Relaxed structures from a DFT study of C on O's site next to interstitial H in Al2O3 (R-3c)

They can include metastable forms and reference structures, such as a clean host or a free molecule. Learned potentials proposed many of the starting structures, and made any amorphous part.

A periodic cell (Al76CHO113, net moment 1 μB), relaxed in DD-r2SCAN (32.2% exact exchange):
191
Lattice="4.7188 10.8976 -4.2966 7.0782 -9.5354 -4.2966 -11.797 -1.3622 -4.2966" pbc="T T T"
O -0.72 -1.469 -11.819
O 1.651 0.109 -11.795
O -0.911 1.36 -11.799
Al 0.007 -0.004 -10.976
Al 0.001 -2.724 -10.508
Al -2.362 1.36 -10.508
Al 2.365 1.367 -10.484
O -1.622 -5.324 -9.662
O -3.804 -4.081 -9.666
O 0.915 -4.083 -9.669
O -1.638 -2.831 -9.674
O 3.084 -2.834 -9.668
O -4.003 -1.253 -9.679
O 0.724 -1.254 -9.668
O 5.442 -1.253 -9.667
O -1.446 -0.002 -9.673
O 3.277 0 -9.659
O 0.725 1.25 -9.662
O -4.002 1.251 -9.679
O 5.445 1.251 -9.667
O -1.639 2.834 -9.67
O 3.09 2.836 -9.65
O -3.807 4.087 -9.673
O 0.918 4.088 -9.657
O -1.64 5.339 -9.665
Al -4.717 -5.43 -8.813
Al 0.01 -5.443 -8.826
Al -2.366 -1.361 -8.847
Al 2.36 -1.365 -8.831
Al 7.081 -1.357 -8.834
Al -4.722 2.723 -8.841
Al -0.001 2.723 -8.837
Al 4.726 2.723 -8.826
Al -2.365 6.81 -8.829
Al -2.355 -4.085 -8.356
Al 2.362 -4.086 -8.358
Al -4.733 -0.004 -8.368
Al -0.001 -0.008 -8.361
Al 4.718 0 -8.353
Al 9.441 0.005 -8.363
Al -2.362 4.087 -8.358
Al -4.719 8.177 -8.352
Al -4.699 -8.175 -8.286
Al 2.361 4.082 -8.344
O -3.097 -0.118 -7.551
O -0.903 -9.531 -7.509
O -3.063 -8.273 -7.477
O -5.433 -6.695 -7.499
O -0.717 -6.696 -7.512
O -3.268 -5.437 -7.505
O 1.449 -5.448 -7.519
O -5.445 -4.196 -7.516
O -0.719 -4.198 -7.52
O 3.995 -4.196 -7.52
O -3.092 -2.619 -7.526
O 1.638 -2.617 -7.523
O 6.356 -2.603 -7.518
O -5.641 -1.364 -7.523
O -0.918 -1.374 -7.535
O 3.804 -1.364 -7.518
O 8.525 -1.356 -7.524
O 1.632 -0.114 -7.517
O 6.354 -0.107 -7.523
O -5.45 1.471 -7.529
O -0.725 1.469 -7.538
O 3.994 1.47 -7.513
O 8.717 1.475 -7.526
O -3.286 2.719 -7.541
O 1.442 2.718 -7.512
O 6.165 2.724 -7.523
O -5.442 3.98 -7.524
O -0.72 3.978 -7.529
O 3.996 3.973 -7.512
O 8.717 3.977 -7.521
O -7.8 5.565 -7.521
O -3.083 5.556 -7.519
O 1.635 5.553 -7.512
O -5.632 6.812 -7.521
O -0.915 6.807 -7.517
O -3.084 8.06 -7.516
Al -7.081 -6.81 -6.681
Al -2.349 -6.799 -6.666
Al 2.367 -6.811 -6.687
Al -4.731 -2.727 -6.684
Al -0.001 -2.73 -6.69
Al 4.72 -2.725 -6.682
Al 9.438 -2.712 -6.685
Al -7.077 1.356 -6.684
Al -2.367 1.351 -6.732
Al 2.356 1.356 -6.676
Al 7.079 1.363 -6.691
Al -0.002 5.446 -6.677
Al 4.72 5.444 -6.681
Al -4.719 5.451 -6.685
Al -2.361 9.53 -6.678
Al 2.36 -9.539 -6.213
Al 0.006 -5.452 -6.204
Al -4.718 -5.45 -6.195
Al 4.731 -5.446 -6.209
Al -7.087 -1.368 -6.211
Al -2.378 -1.389 -6.236
Al 2.361 -1.368 -6.211
Al 7.073 -1.361 -6.211
Al -9.392 2.747 -6.198
Al -4.727 2.729 -6.221
Al -0.011 2.723 -6.229
Al 4.711 2.722 -6.204
Al -2.358 6.81 -6.206
Al 2.359 6.81 -6.205
Al 7.077 6.81 -6.21
O 3.094 -8.063 -5.382
O 0.92 -6.814 -5.371
O -1.632 -5.561 -5.364
O 3.09 -5.562 -5.376
O -8.719 -3.978 -5.371
O -4 -3.981 -5.365
O 0.726 -3.985 -5.37
O 5.444 -3.97 -5.361
O -6.171 -2.73 -5.373
O -1.451 -2.737 -5.382
O 3.272 -2.727 -5.372
O -8.711 -1.472 -5.361
O -4.01 -1.486 -5.383
O 0.721 -1.494 -5.386
O 5.436 -1.469 -5.371
O -6.366 0.105 -5.376
O -1.672 0.083 -5.443
O 3.07 0.108 -5.371
O -3.84 1.341 -5.398
O -8.508 1.372 -5.354
O 0.883 1.351 -5.361
O 5.625 1.361 -5.373
O -6.351 2.617 -5.369
O -1.681 2.637 -5.444
O 3.069 2.61 -5.364
O -4.002 4.198 -5.377
O 0.714 4.185 -5.359
O 5.439 4.196 -5.374
O -1.446 5.45 -5.368
O 3.272 5.447 -5.367
O 0.723 6.699 -5.368
O 5.44 6.703 -5.374
O 3.084 8.285 -5.374
O 0.918 9.537 -5.376
O 5.654 -6.778 -5.329
O 7.847 -5.526 -5.325
Al -0.051 -0.07 -4.572
Al 4.73 -8.167 -4.54
Al -2.362 -4.09 -4.532
Al 2.364 -4.092 -4.536
Al -9.404 0.004 -4.501
Al -4.751 -0.03 -4.543
Al 4.707 0.001 -4.535
Al -2.365 4.088 -4.54
Al 2.358 4.088 -4.524
Al 4.72 8.181 -4.54
Al 2.364 -6.814 -4.063
Al -4.72 -2.735 -4.058
Al 0.001 -2.749 -4.059
Al 4.715 -2.723 -4.06
Al -2.46 1.315 -4.146
Al -7.073 1.372 -4.055
Al 0.001 5.459 -4.051
Al 4.72 5.456 -4.061
Al 2.339 1.36 -4.047
H -0.611 2.226 -3.836
O 1.638 -5.343 -3.225
O -0.916 -4.099 -3.223
O 3.806 -4.088 -3.224
O -3.083 -2.84 -3.223
O 1.637 -2.841 -3.224
O -5.456 -1.264 -3.228
O -0.723 -1.282 -3.242
O 3.99 -1.255 -3.222
O -3.306 -0.031 -3.245
O 1.452 -0.009 -3.22
O -5.441 1.249 -3.226
C -0.737 1.348 -3.231
O 3.988 1.25 -3.223
O -3.084 2.832 -3.246
O 1.673 2.856 -3.187
O -0.902 4.133 -3.183
O 3.821 4.096 -3.216
O 1.645 5.348 -3.217
Al -2.345 -1.359 -2.397
Al 2.354 -1.368 -2.383
Al 0.09 2.81 -2.243
Al 0.036 0.056 -1.893
O 0.915 -1.35 -1.071
O -1.626 -0.105 -1.078
O 0.769 1.499 -0.983

A periodic cell (Al76CHO113, charge -1), relaxed in DD-r2SCAN (32.2% exact exchange):
191
Lattice="4.7188 10.8976 -4.2966 7.0782 -9.5354 -4.2966 -11.797 -1.3622 -4.2966" pbc="T T T"
O -0.721 -1.463 -11.817
O 1.643 0.106 -11.801
O -0.925 1.373 -11.802
Al 0 0.008 -10.981
Al 0.004 -2.719 -10.506
Al -2.357 1.367 -10.502
Al 2.361 1.362 -10.5
O -1.644 -5.324 -9.657
O 0.914 -4.085 -9.668
O -1.632 -2.824 -9.667
O 3.082 -2.833 -9.671
O 0.722 -1.252 -9.67
O 5.444 -1.254 -9.669
O -3.991 -1.249 -9.669
O -1.446 0.001 -9.667
O 3.277 -0.005 -9.673
O 5.448 1.248 -9.677
O -3.99 1.254 -9.666
O 0.722 1.252 -9.666
O -1.64 2.838 -9.66
O 3.084 2.835 -9.669
O -3.803 4.09 -9.665
O 0.913 4.089 -9.66
O -1.64 5.344 -9.657
O -3.811 -4.065 -9.645
Al -0.006 -5.451 -8.836
Al -4.733 -5.428 -8.807
Al -2.359 -1.359 -8.83
Al 2.36 -1.363 -8.836
Al 7.082 -1.368 -8.828
Al -4.716 2.725 -8.829
Al -0.001 2.726 -8.823
Al 4.722 2.719 -8.843
Al -2.361 6.816 -8.829
Al -4.72 -8.156 -8.355
Al -2.362 -4.087 -8.352
Al 2.354 -4.087 -8.357
Al -4.717 0.003 -8.355
Al 0 0.001 -8.357
Al 4.726 -0.01 -8.365
Al 9.438 0.005 -8.357
Al 2.364 4.087 -8.354
Al -4.72 8.18 -8.36
Al -2.356 4.089 -8.348
O 4.01 1.461 -7.554
O -0.911 -9.538 -7.509
O -3.084 -8.283 -7.499
O -5.457 -6.694 -7.49
O -0.721 -6.692 -7.506
O -3.276 -5.431 -7.491
O 1.444 -5.446 -7.517
O -5.452 -4.192 -7.51
O -0.723 -4.192 -7.518
O 3.976 -4.187 -7.513
O -3.08 -2.611 -7.514
O 1.632 -2.616 -7.523
O 6.355 -2.611 -7.518
O -5.618 -1.37 -7.525
O -0.913 -1.361 -7.52
O 3.807 -1.369 -7.526
O 8.524 -1.342 -7.513
O -3.081 -0.109 -7.521
O 1.647 -0.119 -7.542
O 6.357 -0.111 -7.522
O -5.433 1.475 -7.518
O -0.729 1.473 -7.529
O 8.715 1.475 -7.519
O -3.267 2.726 -7.514
O 1.445 2.725 -7.535
O 6.174 2.719 -7.529
O -5.422 3.987 -7.525
O -0.723 3.976 -7.515
O 4.011 3.978 -7.542
O 8.709 3.98 -7.516
O -7.79 5.578 -7.517
O -3.081 5.562 -7.518
O 1.638 5.557 -7.518
O -5.626 6.817 -7.518
O -0.914 6.809 -7.517
O -3.082 8.064 -7.523
Al -7.085 -6.809 -6.673
Al -2.363 -6.806 -6.68
Al 2.355 -6.812 -6.685
Al -4.719 -2.724 -6.679
Al -0.003 -2.725 -6.682
Al 4.719 -2.723 -6.684
Al 9.445 -2.7 -6.678
Al -7.09 1.378 -6.688
Al -2.354 1.362 -6.681
Al 2.373 1.363 -6.719
Al 7.085 1.358 -6.683
Al 0.003 5.443 -6.67
Al 4.717 5.44 -6.68
Al -4.715 5.452 -6.683
Al -2.36 9.534 -6.686
Al 2.362 -9.539 -6.212
Al -4.723 -5.451 -6.195
Al -0.003 -5.45 -6.209
Al 4.708 -5.436 -6.205
Al -7.081 -1.353 -6.218
Al -2.362 -1.366 -6.208
Al 2.353 -1.367 -6.215
Al 7.078 -1.361 -6.206
Al -4.717 2.727 -6.207
Al 0.014 2.72 -6.19
Al 4.741 2.722 -6.231
Al -9.506 2.758 -6.212
Al -2.355 6.808 -6.207
Al 2.363 6.793 -6.194
Al 7.076 6.811 -6.207
O 0.903 1.301 -5.45
O 3.122 2.593 -5.465
O 3.083 -8.064 -5.372
O 0.917 -6.814 -5.376
O 5.613 -6.807 -5.371
O -1.637 -5.557 -5.367
O 3.077 -5.557 -5.369
O -8.716 -3.973 -5.372
O -4.002 -3.975 -5.363
O 0.72 -3.982 -5.37
O 5.427 -3.965 -5.36
O -6.169 -2.72 -5.371
O -1.451 -2.731 -5.372
O 3.264 -2.723 -5.369
O -8.722 -1.46 -5.376
O -3.997 -1.475 -5.37
O 0.714 -1.486 -5.38
O 5.44 -1.469 -5.372
O -6.351 0.109 -5.374
O -1.646 0.101 -5.377
O 3.094 0.093 -5.391
O -3.806 1.36 -5.37
O 5.648 1.359 -5.383
O -6.336 2.621 -5.358
O -1.632 2.609 -5.363
O -3.992 4.2 -5.37
O 0.727 4.206 -5.376
O 5.462 4.197 -5.39
O 3.282 5.433 -5.369
O -1.448 5.451 -5.37
O 0.721 6.706 -5.375
O 5.444 6.705 -5.37
O 3.079 8.276 -5.365
O 0.91 9.532 -5.372
O 7.769 -5.52 -5.282
O -8.492 1.387 -5.311
Al 4.72 -8.173 -4.533
Al -2.363 -4.088 -4.526
Al 2.354 -4.087 -4.532
Al -9.445 0.011 -4.516
Al -4.726 -0.004 -4.538
Al -0.011 -0.007 -4.533
Al 4.727 0.006 -4.537
Al 2.397 4.015 -4.499
Al -2.357 4.091 -4.529
Al 4.718 8.177 -4.533
Al 2.36 -6.81 -4.061
Al -4.72 -2.728 -4.056
Al -0.004 -2.731 -4.058
Al 4.709 -2.721 -4.058
Al 2.347 1.328 -4.138
Al -7.08 1.366 -4.057
Al -2.377 1.353 -4.059
Al 4.73 5.462 -4.061
Al 0.024 5.437 -4.046
O 1.428 -0.054 -3.25
O 1.636 -5.34 -3.224
O -0.914 -4.093 -3.219
O 3.801 -4.085 -3.218
O -3.085 -2.84 -3.221
O 1.633 -2.845 -3.222
O -5.446 -1.258 -3.226
O -0.736 -1.277 -3.222
O 3.994 -1.256 -3.222
O -3.288 -0.012 -3.224
O -5.444 1.249 -3.221
O -0.783 1.2 -3.207
O 4.033 1.235 -3.246
O -3.096 2.834 -3.225
C 1.634 2.793 -3.192
O -0.961 4.116 -3.213
O 3.886 4.131 -3.215
O 1.638 5.424 -3.214
H 2.169 2.193 -2.484
Al -2.363 -1.371 -2.385
Al 2.353 -1.364 -2.393
Al -0.056 2.714 -2.406
Al -0.002 0.002 -1.911
O 0.912 -1.367 -1.073
O -1.645 -0.12 -1.068
O 0.687 1.439 -1.003

A periodic cell (Al76CHO113, charge +1), relaxed in r2SCAN:
191
Lattice="4.7594 10.9914 -4.332 7.1392 -9.6175 -4.332 -11.8986 -1.3739 -4.332" pbc="T T T"
O -0.726 -1.471 -11.918
O 1.664 0.116 -11.889
O -0.911 1.376 -11.909
Al 0.006 0.003 -11.068
Al -0.001 -2.741 -10.588
Al -2.381 1.376 -10.602
Al 2.383 1.378 -10.569
O -1.655 -2.849 -9.754
O -4.045 -1.26 -9.768
O 5.496 -1.258 -9.751
O -4.042 1.259 -9.773
O 5.502 1.263 -9.759
O -3.84 4.117 -9.759
O -1.634 -5.361 -9.736
O -3.841 -4.112 -9.745
O 0.917 -4.109 -9.742
O 3.11 -2.853 -9.746
O 0.73 -1.254 -9.737
O -1.46 0.007 -9.75
O 3.303 0.005 -9.729
O 0.73 1.265 -9.725
O -1.653 2.852 -9.743
O 3.111 2.851 -9.708
O 0.926 4.11 -9.715
O -1.653 5.378 -9.745
Al -4.76 -5.474 -8.887
Al 0.01 -5.487 -8.898
Al -2.394 -1.369 -8.932
Al 2.383 -1.377 -8.912
Al 7.152 -1.361 -8.911
Al -4.764 2.743 -8.921
Al -0.013 2.74 -8.898
Al 4.785 2.75 -8.913
Al -2.383 6.865 -8.906
Al -4.731 -8.245 -8.362
Al -2.381 -4.122 -8.421
Al 2.367 -4.111 -8.425
Al -4.787 -0.008 -8.443
Al -0.012 -0.005 -8.421
Al 4.783 -0.015 -8.445
Al 9.529 0.001 -8.429
Al -2.39 4.124 -8.43
Al 2.376 4.11 -8.396
Al -4.758 8.25 -8.411
O -0.909 -9.609 -7.566
O -5.481 -6.76 -7.568
O -0.723 -6.756 -7.565
O -3.299 -5.488 -7.558
O 1.462 -5.491 -7.58
O -5.497 -4.236 -7.581
O -0.731 -4.237 -7.579
O 4.02 -4.226 -7.587
O -3.128 -2.644 -7.592
O 1.643 -2.622 -7.585
O 6.403 -2.615 -7.58
O -5.699 -1.377 -7.588
O -0.935 -1.386 -7.595
O 3.824 -1.354 -7.575
O 8.598 -1.364 -7.59
O -3.136 -0.125 -7.625
O 6.418 -0.104 -7.596
O -5.502 1.483 -7.598
O -0.73 1.476 -7.551
O 4.085 1.479 -7.596
O 8.807 1.489 -7.605
O -3.326 2.742 -7.617
O 6.228 2.752 -7.588
O -5.49 4.018 -7.588
O -0.729 4.013 -7.585
O 4.025 3.991 -7.56
O 8.808 4.013 -7.597
O -7.867 5.62 -7.582
O -3.112 5.606 -7.583
O 1.645 5.594 -7.567
O -5.681 6.876 -7.576
O -0.925 6.869 -7.582
O -3.107 8.133 -7.574
O -3.089 -8.347 -7.539
O 1.62 -0.074 -7.531
O 1.439 2.704 -7.501
Al -0.015 -2.76 -6.753
Al -2.42 1.358 -6.81
Al 2.498 1.371 -6.823
Al 7.148 1.376 -6.761
Al -7.139 -6.868 -6.743
Al -2.369 -6.86 -6.716
Al 2.394 -6.866 -6.749
Al -4.784 -2.756 -6.745
Al 4.752 -2.74 -6.741
Al 9.518 -2.727 -6.742
Al -7.136 1.371 -6.738
Al -4.764 5.501 -6.743
Al -0.006 5.506 -6.734
Al 4.762 5.483 -6.732
Al -2.372 9.62 -6.747
Al 2.39 -9.61 -6.269
Al 0.004 -5.505 -6.253
Al 4.779 -5.487 -6.265
Al -7.147 -1.38 -6.254
Al -2.423 -1.419 -6.301
Al 2.363 -1.379 -6.259
Al 7.126 -1.371 -6.261
Al -4.78 2.76 -6.277
Al -2.382 6.877 -6.262
Al 7.137 6.858 -6.26
Al -4.757 -5.504 -6.24
Al -9.455 2.784 -6.236
Al -0.081 2.787 -6.245
Al 4.765 2.755 -6.246
Al 2.381 6.868 -6.25
O -1.728 0.063 -5.489
O -3.887 1.351 -5.458
O -1.764 2.689 -5.513
O 3.128 -8.129 -5.431
O 0.934 -6.871 -5.417
O 5.724 -6.865 -5.436
O -1.647 -5.618 -5.4
O 3.126 -5.61 -5.426
O 7.921 -5.568 -5.363
O -8.79 -4.02 -5.415
O -4.038 -4.02 -5.409
O 0.733 -4.025 -5.413
O 5.488 -4 -5.409
O -6.227 -2.757 -5.42
O -1.466 -2.766 -5.424
O 3.291 -2.743 -5.419
O -8.777 -1.489 -5.392
O -4.052 -1.504 -5.431
O 0.715 -1.519 -5.434
O 5.464 -1.469 -5.423
O -6.422 0.107 -5.42
O 3.008 0.15 -5.412
O -8.575 1.387 -5.391
O 5.653 1.371 -5.419
O -6.408 2.643 -5.412
O 3.032 2.597 -5.418
O -4.055 4.244 -5.425
O 0.707 4.229 -5.391
O 5.48 4.23 -5.416
O -1.463 5.509 -5.417
O 3.297 5.49 -5.409
O 0.729 6.763 -5.413
O 5.486 6.756 -5.416
O 3.114 8.364 -5.417
O 0.942 9.632 -5.427
O 0.509 1.475 -4.897
Al 4.785 -8.236 -4.596
Al -2.391 -4.134 -4.572
Al 2.392 -4.133 -4.577
Al -0.159 -0.212 -4.597
Al -4.794 -0.03 -4.59
Al 4.726 0.006 -4.567
Al 2.375 4.128 -4.556
Al -2.418 4.158 -4.592
Al 4.765 8.249 -4.574
Al -9.48 0.004 -4.541
Al -2.491 1.339 -4.218
Al 2.395 -6.873 -4.097
Al -4.759 -2.759 -4.094
Al 0.007 -2.826 -4.085
Al 4.755 -2.747 -4.094
Al -7.131 1.387 -4.085
Al 0.001 5.522 -4.081
Al 4.761 5.509 -4.087
Al 2.34 1.363 -4.007
H -0.993 2.398 -3.739
C -0.509 1.46 -3.537
O 1.652 -5.397 -3.253
O 3.839 -4.124 -3.255
O -5.486 -1.268 -3.258
O -0.734 -1.319 -3.263
O 4.021 -1.264 -3.257
O -3.3 -0.011 -3.279
O -5.478 1.262 -3.257
O -3.098 2.85 -3.28
O -0.929 -4.15 -3.243
O -3.107 -2.867 -3.25
O 1.65 -2.881 -3.248
O 1.488 -0.057 -3.207
O 4.016 1.26 -3.244
O 1.735 2.914 -3.181
O 3.865 4.136 -3.246
O -0.909 4.186 -3.213
O 1.66 5.405 -3.243
Al -2.372 -1.374 -2.412
Al 2.391 -1.409 -2.389
Al 0.131 2.861 -2.279
Al 0.088 0.043 -1.926
O -1.606 -0.068 -1.154
O 0.93 -1.373 -1.07
O 0.779 1.512 -1.023

A periodic cell (Al76CHO113, net moment 1 μB), relaxed in r2SCAN:
191
Lattice="4.7594 10.9914 -4.332 7.1392 -9.6175 -4.332 -11.8986 -1.3739 -4.332" pbc="T T T"
O -0.727 -1.482 -11.916
O 1.665 0.11 -11.891
O -0.92 1.372 -11.896
Al 0.007 -0.004 -11.069
Al 0.001 -2.748 -10.593
Al -2.382 1.371 -10.592
Al 2.385 1.379 -10.568
O -1.652 -2.856 -9.753
O -4.037 -1.263 -9.759
O -1.459 -0.002 -9.752
O -4.037 1.262 -9.758
O -3.84 4.123 -9.752
O -1.637 -5.371 -9.741
O -3.837 -4.116 -9.746
O 0.923 -4.118 -9.749
O 3.11 -2.859 -9.748
O 0.73 -1.265 -9.748
O 5.489 -1.264 -9.746
O 3.305 0 -9.738
O 0.731 1.261 -9.742
O 5.492 1.261 -9.746
O -1.653 2.859 -9.75
O 3.116 2.86 -9.73
O 0.926 4.123 -9.736
O -1.655 5.385 -9.745
Al -4.758 -5.478 -8.889
Al 0.01 -5.49 -8.901
Al -2.386 -1.372 -8.922
Al 2.38 -1.377 -8.906
Al 7.141 -1.369 -8.908
Al -4.763 2.746 -8.915
Al -0.001 2.746 -8.912
Al 4.766 2.747 -8.901
Al -2.385 6.869 -8.904
Al -4.739 -8.247 -8.352
Al -2.376 -4.121 -8.422
Al 2.382 -4.121 -8.425
Al -4.773 -0.004 -8.435
Al -0.002 -0.008 -8.427
Al 4.759 0 -8.419
Al 9.521 0.005 -8.43
Al -2.382 4.122 -8.425
Al 2.381 4.117 -8.411
Al -4.76 8.248 -8.419
O -0.912 -9.613 -7.571
O -5.48 -6.753 -7.561
O -0.723 -6.753 -7.573
O -3.296 -5.485 -7.567
O 1.462 -5.495 -7.581
O -5.492 -4.232 -7.578
O -0.725 -4.234 -7.582
O 4.029 -4.232 -7.582
O -3.119 -2.641 -7.588
O 1.652 -2.64 -7.584
O 6.41 -2.626 -7.579
O -5.69 -1.376 -7.585
O -0.926 -1.386 -7.598
O 3.837 -1.375 -7.58
O 8.598 -1.368 -7.586
O -3.124 -0.119 -7.612
O 1.646 -0.114 -7.579
O 6.409 -0.108 -7.585
O -5.496 1.484 -7.59
O -0.731 1.482 -7.6
O 4.029 1.483 -7.575
O 8.792 1.488 -7.587
O -3.315 2.742 -7.602
O 1.455 2.742 -7.574
O 6.218 2.747 -7.585
O -5.489 4.014 -7.585
O -0.726 4.013 -7.591
O 4.031 4.007 -7.573
O 8.792 4.011 -7.583
O -7.867 5.613 -7.583
O -3.11 5.605 -7.581
O 1.649 5.601 -7.574
O -5.681 6.871 -7.583
O -0.924 6.865 -7.578
O -3.11 8.129 -7.578
O -3.09 -8.344 -7.538
Al -2.387 1.363 -6.787
Al -7.142 -6.868 -6.738
Al -2.37 -6.857 -6.722
Al 2.386 -6.87 -6.743
Al -4.772 -2.75 -6.741
Al -0.002 -2.753 -6.747
Al 4.76 -2.748 -6.739
Al 9.519 -2.735 -6.742
Al -7.138 1.368 -6.741
Al 2.377 1.368 -6.734
Al 7.139 1.375 -6.748
Al -4.76 5.498 -6.742
Al -0.002 5.493 -6.734
Al 4.761 5.491 -6.738
Al -2.381 9.613 -6.735
Al 2.38 -9.622 -6.261
Al 0.005 -5.499 -6.253
Al 4.771 -5.492 -6.259
Al -7.149 -1.38 -6.26
Al -2.399 -1.4 -6.285
Al 2.381 -1.379 -6.26
Al 7.134 -1.373 -6.26
Al -0.011 2.747 -6.279
Al 4.752 2.746 -6.253
Al -4.767 2.752 -6.269
Al -2.379 6.868 -6.255
Al 2.379 6.869 -6.254
Al 7.138 6.869 -6.259
Al -4.759 -5.497 -6.244
Al -9.474 2.769 -6.247
O -1.686 0.083 -5.488
O -1.694 2.66 -5.489
O 3.119 -8.133 -5.426
O 0.928 -6.872 -5.415
O 5.701 -6.838 -5.373
O -1.646 -5.609 -5.408
O 3.116 -5.61 -5.42
O 7.913 -5.575 -5.371
O -8.794 -4.011 -5.415
O -4.035 -4.015 -5.409
O 0.732 -4.019 -5.414
O 5.491 -4.004 -5.405
O -6.225 -2.754 -5.417
O -1.463 -2.761 -5.427
O 3.3 -2.75 -5.416
O -8.786 -1.484 -5.405
O -4.044 -1.499 -5.427
O 0.727 -1.506 -5.43
O 5.483 -1.482 -5.415
O -6.421 0.106 -5.42
O 3.097 0.11 -5.416
O -8.581 1.384 -5.398
O -3.87 1.354 -5.44
O 0.892 1.362 -5.406
O 5.674 1.373 -5.417
O -6.406 2.639 -5.413
O 3.096 2.633 -5.409
O -4.036 4.234 -5.421
O 0.72 4.222 -5.404
O 5.486 4.233 -5.418
O -1.458 5.497 -5.413
O 3.3 5.495 -5.411
O 0.729 6.757 -5.412
O 5.487 6.761 -5.418
O 3.111 8.357 -5.418
O 0.925 9.619 -5.42
Al 4.77 -8.237 -4.579
Al -2.383 -4.125 -4.571
Al 2.384 -4.127 -4.576
Al -0.053 -0.069 -4.611
Al -4.791 -0.029 -4.582
Al 4.748 0.001 -4.574
Al -2.385 4.122 -4.58
Al 2.378 4.124 -4.564
Al 4.761 8.253 -4.58
Al -9.486 0.004 -4.54
Al -2.477 1.326 -4.172
Al 2.384 -6.872 -4.094
Al -4.761 -2.758 -4.089
Al 0 -2.773 -4.091
Al 4.756 -2.747 -4.091
Al -7.134 1.384 -4.086
Al 2.36 1.374 -4.08
Al 0.001 5.505 -4.082
Al 4.761 5.503 -4.091
H -0.581 2.224 -3.883
O 1.652 -5.388 -3.251
O 3.838 -4.123 -3.25
O 1.651 -2.865 -3.25
O -5.503 -1.274 -3.255
O -0.731 -1.293 -3.269
O -3.335 -0.032 -3.27
O -5.488 1.26 -3.251
C -0.743 1.356 -3.256
O -3.112 2.858 -3.272
O -0.924 -4.134 -3.249
O -3.109 -2.865 -3.25
O 4.023 -1.265 -3.249
O 1.465 -0.006 -3.247
O 4.023 1.262 -3.249
O 1.689 2.881 -3.214
O 3.854 4.132 -3.242
O -0.911 4.166 -3.21
O 1.658 5.394 -3.244
Al -2.366 -1.372 -2.418
Al 2.373 -1.379 -2.403
Al 0.088 2.831 -2.266
Al 0.033 0.062 -1.908
O 0.922 -1.359 -1.081
O -1.642 -0.106 -1.086
O 0.776 1.513 -0.99
